Relaxed structures: amorphous SiO2/HfO2 with an oxide layer of 50% Sr and 50% U

Each slab has the added oxide between SiO2 below and HfO2 above. Learned potentials melted, quenched and relaxed it. DFT then relaxed only its middle, for up to 12 steps.

A slab (Hf24O112Si24Sr4U4), relaxed in r2SCAN:
168
Lattice="10.5 0 0 0 10.5 0 0 0 30" pbc="T T F"
O 9.397 2.346 5.31
O 0.727 4.237 5.344
O 8.346 4.826 5.317
Si 9.644 3.925 5.712
O 1.41 1.772 5.78
O 10.32 10.194 5.801
O 6.551 6.678 5.924
O 3.377 3.662 5.988
Si 10.37 1.303 6.096
Si 1.814 3.294 6.19
O 2.364 9.515 6.305
Si 7.235 5.285 6.434
O 4.699 8.564 6.529
O 6.019 4.172 6.579
O 4.219 6.012 6.849
Si 0.819 9.331 6.756
Si 5.361 7.169 6.916
Si 4.443 4.417 6.971
O 0.429 7.787 7.084
O 9.6 4.135 7.299
Si 3.451 9.07 7.433
O 9.992 1.498 7.678
O 1.483 3.366 7.788
O 7.773 5.666 7.943
O 2.749 7.837 8.271
O 0.869 9.965 8.256
Si 0.24 4.218 8.418
Si 1.226 7.245 8.433
O 5.928 7.349 8.444
O 4.053 10.207 8.436
O 4.112 3.984 8.496
O 0.948 5.666 8.529
Si 10.428 0.563 8.931
Si 7.14 6.562 9.207
O 6.519 10.28 9.294
O 9.06 0.283 9.731
Si 4.966 10.103 9.732
O 10.082 3.73 9.77
O 0.816 7.655 9.933
O 1.043 1.032 10.026
O 8.342 7.413 9.976
Si 3.853 3.844 10.069
Si 7.621 0.124 10.421
O 2.49 3.093 10.535
O 5.229 3.139 10.547
O 6.372 5.923 10.485
O 4.818 8.735 10.555
O 4.506 0.732 10.795
O 3.871 5.286 10.795
O 7.021 1.357 11.282
Si 1.559 1.951 11.252
Si 9.783 3.689 11.356
Si 5.46 1.847 11.471
Si 1.12 7.955 11.485
Si 8.64 8.079 11.46
O 7.782 9.461 11.533
O 8.219 3.645 11.644
Si 5.177 5.841 11.59
O 2.439 8.896 11.586
O 10.16 8.662 11.82
O 0.069 2.356 11.866
Si 3.995 8.584 11.941
O 10.482 4.923 12.1
O 4.525 7.115 12.402
O 2.309 1.419 12.592
O 1.456 6.839 12.585
O 8.237 7.167 12.717
O 5.792 5.047 12.858
O 5.231 2.287 12.994
O 4.439 9.58 13.116
U 7.191 3.528 13.5
O 2.845 4.326 13.487
Sr 9.583 0.291 13.645
U 0.946 5.248 13.915
O 7.796 1.852 14.23
O 8.819 4.456 14.247
Si 8.518 7.493 14.332
U 3.06 2.429 14.396
O 0.873 3.159 14.396
O 10.015 6.862 14.721
O 8.469 9.034 14.719
Si 4.061 9.804 14.674
O 2.435 9.835 14.907
Sr 4.817 5.95 15.093
O 4.558 0.763 15.159
O 7.429 6.677 15.209
O 6.531 4.074 15.318
O 2.128 6.203 15.275
O 4.068 3.436 15.633
O 4.732 8.588 15.55
O 10.278 0.762 15.91
O 2.093 1.791 16.091
O 0.148 4.813 16.134
Hf 8.302 5.067 16.279
Hf 0.027 2.739 16.402
Hf 1.435 10.287 16.584
Sr 6.131 2.084 16.656
Hf 0.777 6.84 16.727
O 0.166 8.734 16.825
O 8.592 3.123 16.855
O 2.575 8.296 17.184
Sr 8.357 8.888 17.387
O 6.781 5.567 17.575
O 9.369 6.314 17.583
U 4.404 8.786 17.714
O 5.725 10.183 17.738
O 2.731 0.127 18.229
O 4.255 6.742 18.153
O 0.508 2.503 18.283
O 1.321 6.285 18.565
O 9.515 0.152 19.084
Hf 5.91 6.021 19.242
O 6.285 8.097 19.176
O 5.935 3.978 19.614
Hf 9.816 5.941 19.554
O 9.291 7.845 19.562
Hf 9.898 2.006 19.809
O 9.184 3.982 19.834
O 3.848 8.795 19.86
Hf 2.527 7.111 20.045
Hf 2.651 0.005 20.182
O 1.37 8.909 20.319
Hf 9.785 9.361 20.569
O 7.979 1.829 20.714
O 7.71 5.876 20.663
O 4.556 0.466 20.828
O 0.917 1.04 20.796
Hf 7.328 3.733 20.835
O 4.308 6.331 20.761
Hf 5.949 9.283 20.769
O 0.869 6.253 20.89
O 7.799 9.642 20.974
O 2.674 2.557 22.42
O 6.174 2.559 22.421
O 9.668 2.561 22.423
O 2.673 7.809 22.433
O 6.174 7.811 22.434
O 9.666 7.812 22.435
O 2.675 0.03 22.618
O 6.176 0.03 22.621
O 9.674 0.032 22.621
O 2.676 5.283 22.624
O 6.177 5.284 22.626
O 9.676 5.285 22.628
Hf 0.925 1.146 22.904
Hf 4.427 1.145 22.904
Hf 7.924 1.149 22.906
Hf 0.925 6.398 22.918
Hf 4.427 6.397 22.917
Hf 7.925 6.401 22.921
Hf 2.676 3.808 24.007
Hf 6.176 3.808 24.009
Hf 9.675 3.809 24.01
Hf 2.675 9.064 24.013
Hf 6.175 9.063 24.015
Hf 9.674 9.065 24.016
O 0.924 2.515 24.375
O 4.425 2.514 24.376
O 7.923 2.516 24.381
O 0.929 4.956 24.441
O 4.426 4.955 24.439
O 7.927 4.957 24.442
O 0.922 7.769 24.388
O 4.424 7.768 24.389
O 7.922 7.769 24.396
O 0.926 10.211 24.435
O 4.424 10.21 24.436
O 7.925 10.212 24.438

A slab (Hf24O112Si24Sr4U4), relaxed in r2SCAN:
168
Lattice="10.5 0 0 0 10.5 0 0 0 30" pbc="T T F"
O 9.19 0.723 5.245
O 6.332 1.3 5.225
O 3.861 0.31 5.388
O 1.359 10.039 5.471
O 3.289 8.157 5.652
O 3.444 5.372 5.804
Si 7.74 1.018 5.999
Si 2.856 9.693 6.034
Si 10.483 0.13 6.117
Si 4.929 1.329 6.078
O 4.402 2.863 6.158
Si 3.821 6.833 6.431
O 5.456 6.79 6.448
O 7.414 4.981 6.718
O 1.947 3.514 6.804
Si 3.469 4.04 6.754
O 8.003 7.577 6.814
O 7.447 10.14 6.781
O 0.426 1.409 6.987
O 7.867 2.301 6.986
O 9.841 3.925 6.952
O 9.927 9.384 6.99
Si 6.879 6.454 7.142
Si 0.567 2.962 7.378
Si 8.284 3.799 7.413
Si 8.409 9.022 7.419
O 5.157 0.792 7.612
O 3.045 9.826 7.664
O 3.082 6.84 7.909
O 3.98 4.497 8.259
O 5.314 8.679 8.432
Si 4.472 10.071 8.438
O 6.716 6.516 8.762
O 0.556 2.949 8.996
O 8.104 3.951 9.005
O 8.279 9.181 9.011
Si 3.365 5.754 9.081
Si 5.678 7.496 9.527
O 2.091 5.098 9.827
O 4.233 0.186 9.914
O 4.377 6.63 10.053
O 2.729 2.436 10.177
Si 1.548 3.561 10.169
Si 7.806 3.902 10.58
Si 7.991 8.802 10.553
O 6.463 8.228 10.724
Si 3.831 1.468 10.833
O 6.322 4.483 10.861
O 8.968 7.651 11.125
O 8.839 4.967 11.182
O 5.084 2.326 11.331
O 7.926 2.404 11.266
O 8.15 10.23 11.261
O 0.916 3.72 11.64
Si 5.348 3.823 11.985
Si 7.818 1.041 12.149
Si 9.017 6.317 12.068
O 3.264 0.738 12.175
O 3.979 4.565 12.274
O 0.757 10.176 12.456
O 0.049 6.104 12.596
O 6.485 0.683 13.005
Si 0.569 4.584 13.007
Si 2.004 0.488 13.162
O 9.141 1.012 13.172
O 7.905 6.303 13.241
Sr 3.27 6.634 13.171
O 5.191 8.486 13.156
O 6.168 3.757 13.409
Si 9.981 10.094 13.489
O 9.064 8.829 13.715
O 9.884 3.772 13.771
O 1.62 1.846 13.93
O 1.768 4.887 14.04
O 2.743 9.869 14.11
U 5.097 9.977 14.169
Hf 6.892 5.267 14.591
Sr 3.699 3.505 14.699
Hf 10.18 2.156 14.864
O 4.933 5.744 14.916
O 0.151 10.482 14.94
O 1.47 7.694 15.121
O 4.614 0.912 15.251
O 6.967 9.678 15.439
O 8.574 1.594 15.827
O 9.401 6.975 15.812
O 4.133 8.528 15.803
U 8.363 8.454 15.83
O 6.789 6.999 15.922
O 7.894 4.368 16.013
U 1.922 9.184 16.096
O 0.445 3.16 16.424
O 5.544 2.874 16.484
Sr 0.803 5.673 16.477
Hf 4.881 6.848 16.682
O 3.282 5.649 16.887
Hf 7.473 2.706 16.953
O 2.768 0.052 17.14
O 2.925 2.805 17.14
O 10.237 9.22 17.182
Hf 4.533 1.421 17.445
Si 1.393 2.918 17.703
O 6.188 0.426 17.846
O 2.072 8.13 17.915
O 7.932 8.39 18.074
Hf 3.701 4.54 18.528
O 5.283 5.892 18.54
O 0.954 1.712 18.623
O 1.531 4.293 18.574
O 10.378 6.805 18.665
O 4.851 8.396 18.735
O 8.163 2.621 18.787
O 4.848 2.908 18.937
U 9.959 8.636 19.127
Hf 6.636 9.447 19.242
Hf 2.991 9.266 19.288
O 3.882 0.535 19.416
O 8.724 10.261 19.75
O 1.262 9.996 20.06
O 3.383 5.44 20.26
Hf 4.835 6.912 20.377
Hf 8.17 1.679 20.477
O 6.415 0.449 20.559
Hf 1.285 1.442 20.56
Hf 4.917 1.835 20.631
Sr 0.886 5.577 20.594
O 10.046 7.982 20.945
O 3.279 8.132 20.892
O 6.425 8.071 20.853
O 10.087 2.448 20.998
O 2.941 2.517 21.016
O 6.597 2.885 21.09
O 1.304 1.483 22.679
O 4.8 1.484 22.681
O 8.303 1.483 22.68
O 1.304 6.734 22.683
O 4.801 6.733 22.684
O 8.3 6.735 22.684
O 1.301 4.005 22.872
O 4.802 4.005 22.877
O 8.302 4.005 22.875
O 1.301 9.255 22.875
O 4.804 9.258 22.873
O 8.301 9.255 22.878
Hf 3.051 2.887 23.165
Hf 6.551 2.888 23.165
Hf 10.052 2.887 23.164
Hf 3.052 8.138 23.168
Hf 6.55 8.136 23.17
Hf 10.052 8.137 23.169
Hf 1.302 0.222 24.261
Hf 4.803 0.222 24.262
Hf 8.302 0.221 24.263
Hf 1.302 5.471 24.262
Hf 4.801 5.471 24.265
Hf 8.302 5.471 24.263
O 3.05 1.511 24.637
O 6.553 1.506 24.632
O 10.051 1.507 24.633
O 3.051 6.762 24.64
O 6.549 6.757 24.64
O 10.052 6.758 24.637
O 3.049 4.32 24.691
O 6.553 4.316 24.694
O 10.052 4.318 24.692
O 3.053 9.572 24.69
O 6.551 9.565 24.699
O 10.052 9.568 24.695

A slab (Hf24O112Si24Sr4U4), relaxed in r2SCAN:
168
Lattice="10.5 0 0 0 10.5 0 0 0 30" pbc="T T F"
O 3.067 4.83 5.297
O 5.625 4.54 5.417
O 4.667 7.1 5.365
O 2.52 8.545 5.492
O 5.421 1.825 5.678
O 1.335 2.779 5.707
O 0.708 10.421 5.75
Si 4.436 5.567 5.811
O 0.04 7.7 5.827
O 4.965 9.688 5.81
O 9.241 5.176 5.938
Si 4.02 8.399 6.102
O 3.071 0.876 6.199
O 7.597 3.036 6.176
Si 1.106 8.886 6.21
Si 1.522 1.25 6.313
Si 5.995 3.208 6.282
Si 2.011 4.146 6.339
Si 4.64 0.647 6.444
Si 10.241 6.297 6.605
O 1.077 5.396 6.793
Si 8.636 4.002 6.907
O 4.352 5.691 7.432
O 9.753 3.099 7.648
O 2.792 3.655 7.693
O 3.855 8.33 7.731
O 5.402 3.393 7.806
O 1.316 8.785 7.836
O 1.115 1.322 7.858
O 5.012 0.699 8.028
O 9.558 6.74 8.024
O 7.817 4.798 8.063
Si 4.153 4.334 8.291
Si 10.461 2.067 8.666
Si 2.661 8.774 8.754
Si 8.626 5.834 8.993
O 9.49 1.009 9.376
O 3.086 10.158 9.452
Si 4.507 0.449 9.562
O 0.742 2.982 9.785
O 4.129 4.676 9.835
O 7.624 6.676 9.902
O 2.309 7.746 9.929
O 9.53 4.966 9.993
O 5.589 10.064 10.391
O 4.198 1.75 10.489
Si 0.34 4.311 10.601
Si 8.78 0.946 10.848
O 1.479 5.416 10.764
O 8.148 9.945 11.007
O 7.83 2.147 11.15
Si 4.386 5.173 11.337
Si 2.07 6.868 11.257
Si 7.174 6.549 11.463
Si 6.65 9.533 11.48
O 5.974 5.388 11.571
O 6.454 7.957 11.709
O 3.585 6.492 11.762
O 10.059 0.993 11.958
O 10.46 3.777 12.092
O 3.877 3.956 12.308
O 1.185 7.541 12.4
O 8.27 6.052 12.493
U 3.695 1.956 12.572
O 3.363 0.145 12.717
Si 10.462 2.327 12.83
Sr 7.383 3.669 12.812
O 6.446 10.083 12.987
O 1.437 1.917 13.361
O 5.541 2.081 13.36
Sr 1.054 9.758 13.416
O 9.376 2.635 13.99
Sr 10.22 6.175 13.963
O 1.342 4.325 14.649
Si 6.468 9.938 14.578
O 3.568 2.349 14.845
O 7.308 0.747 15.148
O 7.2 8.57 15.073
O 10.31 8.442 15.233
O 5.064 10.299 15.276
O 7.085 3.339 15.397
O 10.435 0.711 15.477
Hf 5.419 2.002 15.525
U 1.663 2.864 15.742
O 8.222 5.998 15.695
U 8.787 1.997 16.025
Si 7.564 7.43 16.184
O 3.395 6.536 16.33
O 10.247 3.232 16.583
O 5.053 4.34 16.609
O 1.874 9.321 16.678
Hf 6.954 4.821 16.917
O 6.218 6.853 16.851
U 0.012 9.445 16.939
Sr 4.241 8.562 16.997
O 1.997 1.512 17.134
O 2.532 4.111 17.115
Si 3.721 5.235 17.144
O 5.363 1.622 17.41
O 8.557 8.031 17.352
O 8.953 0.478 17.488
O 8.031 2.95 17.743
O 4.018 5.495 18.738
O 0.236 8.189 18.713
O 7.586 5.538 18.765
O 10.495 5.469 18.889
O 3.739 0.043 19.023
O 0.359 0.156 18.983
Hf 9.18 6.882 19.076
Hf 2.075 1.384 19.194
Hf 5.315 1.548 19.344
O 7.198 0.661 19.372
Hf 9.119 1.585 19.386
O 0.53 2.64 19.591
O 3.476 2.654 19.822
O 5.856 3.358 19.967
O 5.579 8.54 20.132
Hf 3.921 4.568 20.44
O 8.841 8.415 20.423
O 8.754 3.223 20.492
Hf 0.18 4.413 20.492
Hf 0.396 9.325 20.544
Hf 7.264 4.62 20.57
O 2.124 8.327 20.631
Hf 7.179 9.599 20.635
Hf 3.796 9.362 20.672
O 1.985 0.364 21.026
O 9.151 0.401 21.036
O 2.035 5.152 20.992
O 9.047 5.771 21.025
O 5.402 0.4 21.13
O 5.541 5.636 21.13
O 0.277 4.44 22.708
O 3.774 4.438 22.71
O 7.274 4.439 22.708
O 0.275 9.69 22.707
O 3.774 9.688 22.708
O 7.275 9.689 22.705
O 0.277 1.717 22.901
O 3.776 1.716 22.902
O 7.275 1.715 22.901
O 0.276 6.966 22.902
O 3.775 6.964 22.905
O 7.276 6.965 22.901
Hf 2.025 0.603 23.192
Hf 5.525 0.603 23.191
Hf 9.026 0.603 23.19
Hf 2.025 5.852 23.194
Hf 5.525 5.852 23.193
Hf 9.026 5.852 23.192
Hf 0.276 3.188 24.291
Hf 3.776 3.187 24.292
Hf 7.276 3.187 24.291
Hf 0.276 8.439 24.291
Hf 3.777 8.438 24.292
Hf 7.276 8.438 24.289
O 2.027 2.04 24.716
O 5.526 2.042 24.716
O 9.025 2.04 24.715
O 2.023 4.483 24.668
O 5.525 4.484 24.667
O 9.025 4.481 24.665
O 2.026 7.291 24.717
O 5.527 7.293 24.715
O 9.026 7.291 24.716
O 2.023 9.733 24.665
O 5.526 9.733 24.664
O 9.024 9.732 24.662

A slab (Hf24O112Si24Sr4U4), relaxed in r2SCAN:
168
Lattice="10.5 0 0 0 10.5 0 0 0 30" pbc="T T F"
O 4.816 9.271 5.368
O 5.303 1.534 5.494
O 2.946 6.941 5.591
O 7.318 10.379 5.579
O 1.127 8.597 5.682
O 5.71 4.229 5.795
Si 5.718 0.02 5.942
O 1.994 0.681 6.012
O 5.503 6.865 6.076
Si 4.252 7.87 6.084
O 0.053 6.23 6.158
O 3.381 3.003 6.342
O 7.854 5.862 6.294
Si 1.434 7.113 6.277
O 9.991 10.393 6.285
Si 5.011 2.874 6.376
O 0.699 2.908 6.452
Si 1.025 9.971 6.511
Si 8.499 0.38 6.591
O 8.59 2.023 6.569
Si 6.28 5.552 6.583
Si 2.096 2.129 6.768
Si 9.253 5.872 7.126
Si 9.8 2.844 7.299
O 5.594 0.103 7.565
O 3.852 8.416 7.551
O 9.397 4.352 7.665
O 5.571 2.79 7.921
O 1.685 7.072 7.897
O 1.512 9.627 8.041
O 8.112 10.235 8.034
O 6.005 5.307 8.184
O 2.183 1.842 8.372
O 9.069 6.907 8.39
Si 2.499 8.381 8.432
O 10.091 1.973 8.635
Si 6.66 10.375 8.747
Si 5.738 3.947 9.06
O 6.315 8.848 9.249
Si 0.997 1.989 9.46
O 7.186 3.514 9.723
O 6.439 0.804 10.047
Si 9.241 6.818 10.008
O 2.657 8.193 10.022
O 0.945 3.459 10.136
O 4.852 4.419 10.362
O 9.052 5.275 10.453
O 0.2 7.318 10.467
O 1.359 0.878 10.585
O 2.277 5.623 10.653
O 8.117 7.695 10.749
Si 6.57 8.158 10.676
Si 7.991 4.17 10.949
O 5.574 6.907 10.923
Si 1.748 7.141 10.887
O 9.135 0.247 11.192
Si 1.724 4.243 11.296
Si 5.946 0.372 11.561
O 4.336 0.576 11.639
Si 5.412 5.434 11.571
O 6.284 9.292 11.801
O 2.821 3.228 11.934
O 8.836 3.202 11.939
O 6.884 4.843 11.946
U 2.423 1.067 12.376
O 1.964 7.422 12.438
O 0.795 4.687 12.581
O 6.783 1.22 12.662
U 9.041 1.068 12.758
O 0.662 1.845 13.025
O 4.658 5.588 13.023
O 9.054 6.379 13.363
O 1.7 9.839 13.434
U 9.621 4.492 13.834
Si 1.871 8.272 13.803
O 8.872 9.539 13.845
O 3.294 1.448 14.043
Sr 2.768 3.858 14.349
O 8.88 1.954 14.362
O 6.756 7.682 14.496
O 3.364 8.144 14.492
Hf 4.906 6.78 14.683
O 0.576 7.765 14.656
U 8.776 7.938 14.847
O 8.074 4.388 14.945
Sr 6.392 2.31 15.069
O 0.478 4.307 15.213
O 3.474 5.74 15.706
O 5.863 0.188 15.835
O 5.981 5.615 16.019
Sr 3.271 10.261 16.024
O 9.097 6.463 16.073
O 4.302 3.051 16.176
Sr 1.218 6.256 16.707
O 7.766 8.904 16.884
Si 6.314 9.65 16.927
O 1.694 8.627 17.04
Hf 7.691 5.14 17.12
O 5.032 8.6 17.101
O 7.622 3.048 17.15
Hf 4.463 4.659 17.165
O 9.675 1.612 18.342
O 2.887 5.035 18.323
Si 8.613 2.799 18.427
O 6.071 4.874 18.443
O 9.277 4.319 18.486
O 8.068 6.551 18.53
O 6.315 10.261 18.525
O 3.006 10.288 18.664
Hf 1.327 8.764 18.892
O 9.924 9.52 18.873
O 0.721 6.843 19.089
Hf 4.556 8.905 19.111
Hf 8.096 8.62 19.171
O 7.729 2.34 19.745
O 3.093 7.712 19.675
O 6.111 7.814 19.749
O 4.592 2.076 19.965
Hf 10.054 0.726 20.114
O 1.166 1.969 20.118
Hf 2.67 5.782 20.13
Hf 9.698 5.827 20.109
Hf 6.281 1.08 20.248
Hf 6.415 5.876 20.183
Hf 2.873 1.074 20.267
O 8.794 7.54 20.596
O 8.046 10.222 20.614
O 0.997 4.895 20.749
O 4.56 5.159 20.681
O 1.204 10.004 20.675
O 4.675 10.099 20.727
O 8.023 4.847 20.771
O 2.854 0.809 22.343
O 6.35 0.806 22.345
O 9.854 0.805 22.349
O 2.856 6.059 22.351
O 6.352 6.055 22.354
O 9.851 6.055 22.354
O 2.849 3.532 22.546
O 6.35 3.531 22.545
O 9.855 3.528 22.545
O 2.85 8.784 22.549
O 6.353 8.778 22.544
O 9.851 8.779 22.54
Hf 1.101 4.644 22.838
Hf 4.6 4.646 22.839
Hf 8.104 4.645 22.836
Hf 1.1 9.895 22.83
Hf 4.603 9.893 22.831
Hf 8.101 9.894 22.831
Hf 2.851 2.056 23.931
Hf 6.35 2.058 23.929
Hf 9.852 2.059 23.932
Hf 2.851 7.309 23.935
Hf 6.353 7.307 23.936
Hf 9.852 7.311 23.933
O 1.109 0.763 24.304
O 4.603 0.763 24.303
O 8.095 0.766 24.301
O 1.108 6.016 24.307
O 4.602 6.012 24.313
O 8.103 6.015 24.309
O 1.1 3.203 24.364
O 4.597 3.203 24.359
O 8.103 3.205 24.356
O 1.097 8.456 24.358
O 4.603 8.453 24.357
O 8.102 8.456 24.357

A slab (Hf24O112Si24Sr4U4), relaxed in r2SCAN:
168
Lattice="10.5 0 0 0 10.5 0 0 0 30" pbc="T T F"
O 3.835 1.949 5.401
O 5.42 7.312 5.399
O 4.566 9.791 5.483
O 4.214 4.76 5.648
O 7.179 9.641 5.561
O 2.009 0.063 5.834
O 2.869 7.014 5.939
O 0.617 8.298 5.891
O 9.753 10.49 5.893
Si 3.579 0.453 6.044
O 0.619 5.64 6.027
Si 5.799 8.831 5.966
Si 4.319 6.324 6.143
O 7.817 1.751 6.25
Si 3.627 3.347 6.247
Si 8.202 0.136 6.373
O 2.006 3.444 6.424
Si 0.658 9.84 6.389
O 9.778 3.491 6.535
Si 1.352 7.005 6.487
Si 0.667 4.243 6.857
Si 8.435 2.931 7.235
O 3.978 0.544 7.622
O 4.425 3.103 7.642
O 5.976 8.555 7.559
O 4.625 6.351 7.746
O 7.401 4.099 7.758
O 0.725 9.852 7.998
O 8.092 10.269 7.968
O 1.272 7.04 8.121
Si 4.677 1.736 8.481
O 0.771 4.534 8.456
O 8.822 2.155 8.602
Si 5.634 7.336 8.572
O 6.238 1.427 8.805
Si 1.202 8.517 8.897
Si 7.788 0.97 9.016
O 6.863 6.361 9.021
Si 7.244 4.799 9.221
O 2.706 8.834 9.315
O 5.064 8.024 9.901
O 4.131 2.094 9.989
O 6.112 3.963 9.979
Si 0.718 4.072 9.955
O 8.67 4.729 10.092
O 0.267 8.535 10.209
O 0.684 2.62 10.421
O 7.978 0.721 10.598
Si 3.658 8.441 10.597
O 1.357 5.317 10.695
Si 4.925 3.285 10.85
O 3.819 4.459 10.977
O 3.144 7.045 11.266
O 9.037 6.93 11.378
Sr 1.531 0.674 11.466
Si 2.756 5.527 11.506
Si 8.792 5.361 11.636
Si 9.955 8.209 11.589
O 3.474 9.656 11.591
O 9.165 9.539 11.995
Si 7.751 10.389 12.02
O 6.399 9.631 12.136
O 5.537 2.718 12.224
O 9.994 4.628 12.414
O 7.397 5.147 12.385
O 0.509 7.955 12.787
O 2.414 5.177 13.046
O 1.609 2.326 13.345
O 7.918 0.831 13.416
Sr 4.631 10.056 13.607
U 6.647 3.81 13.843
Hf 0.797 4.04 13.809
O 5.104 4.822 13.816
O 1.278 10.269 13.794
O 4.178 7.519 13.866
Si 0.643 8.805 14.179
O 8.388 3.485 14.385
Si 7.375 0.706 14.96
U 3.372 6.292 14.95
O 1.806 8.05 15.033
O 9.779 8.94 15.024
Hf 1.679 1.252 15.162
O 6.221 1.874 15.15
O 1.358 5.406 15.189
O 6.562 9.824 15.272
O 3.587 1.401 15.475
O 0.783 2.959 15.694
O 3.57 4.371 15.917
O 8.538 0.828 16.111
O 5.574 6.796 16.1
O 6.243 4.162 16.175
O 3.963 9.157 16.485
Hf 4.647 2.712 16.609
O 1.013 10.37 16.586
O 7.987 6.018 16.834
Hf 5.869 8.701 16.786
Si 6.445 5.635 16.869
O 2.797 6.61 16.926
Hf 9.498 9.653 16.916
Hf 1.688 4.465 17.005
O 10.176 4.806 17.045
Hf 2.146 8.617 17.057
Sr 8.55 3.069 17.316
O 0.078 7.838 17.46
O 7.848 8.661 17.59
O 2.859 2.844 17.795
O 5.743 2.233 18.212
O 5.913 5.522 18.358
U 9.607 6.256 18.373
O 1.332 5.475 18.736
O 5.709 9.176 18.696
O 0.417 2.407 18.792
O 1.947 9.157 18.935
O 9.432 10.089 19.028
O 8.737 4.891 19.244
U 1.984 2.143 19.744
Hf 7.47 9.08 19.678
O 9.211 7.731 19.884
O 3.731 1.28 20.091
O 3.986 6.809 20.082
Hf 5.606 2.172 20.223
O 3.992 4.175 20.156
Hf 0.359 9.099 20.202
Hf 5.588 5.626 20.273
Hf 2.443 5.635 20.368
Sr 3.958 9.184 20.379
O 6.661 0.413 20.613
O 6.646 7.453 20.682
O 1.273 0.358 20.778
O 1.491 3.831 20.84
O 6.566 3.823 20.768
O 1.398 7.395 20.822
O 0.033 2.128 22.435
O 5.279 2.143 22.434
O 0.037 5.631 22.436
O 5.282 5.633 22.434
O 0.03 9.136 22.429
O 5.28 9.131 22.427
O 2.558 2.138 22.633
O 7.807 2.137 22.628
O 2.56 5.635 22.63
O 7.812 5.631 22.623
O 2.557 9.136 22.622
O 7.804 9.133 22.633
Hf 1.442 0.385 22.916
Hf 6.695 0.385 22.915
Hf 1.444 3.886 22.921
Hf 6.691 3.886 22.919
Hf 1.445 7.386 22.913
Hf 6.694 7.38 22.915
Hf 4.028 2.137 24.02
Hf 9.278 2.132 24.017
Hf 4.03 5.636 24.019
Hf 9.278 5.631 24.016
Hf 4.028 9.135 24.01
Hf 9.281 9.132 24.014
O 0.071 0.38 24.389
O 2.881 0.384 24.441
O 5.321 0.387 24.382
O 8.132 0.386 24.442
O 0.071 3.881 24.391
O 5.322 3.888 24.393
O 8.13 3.886 24.445
O 0.072 7.387 24.383
O 2.881 7.389 24.44
O 5.322 7.386 24.386
O 8.132 7.378 24.442
O 2.881 3.889 24.45
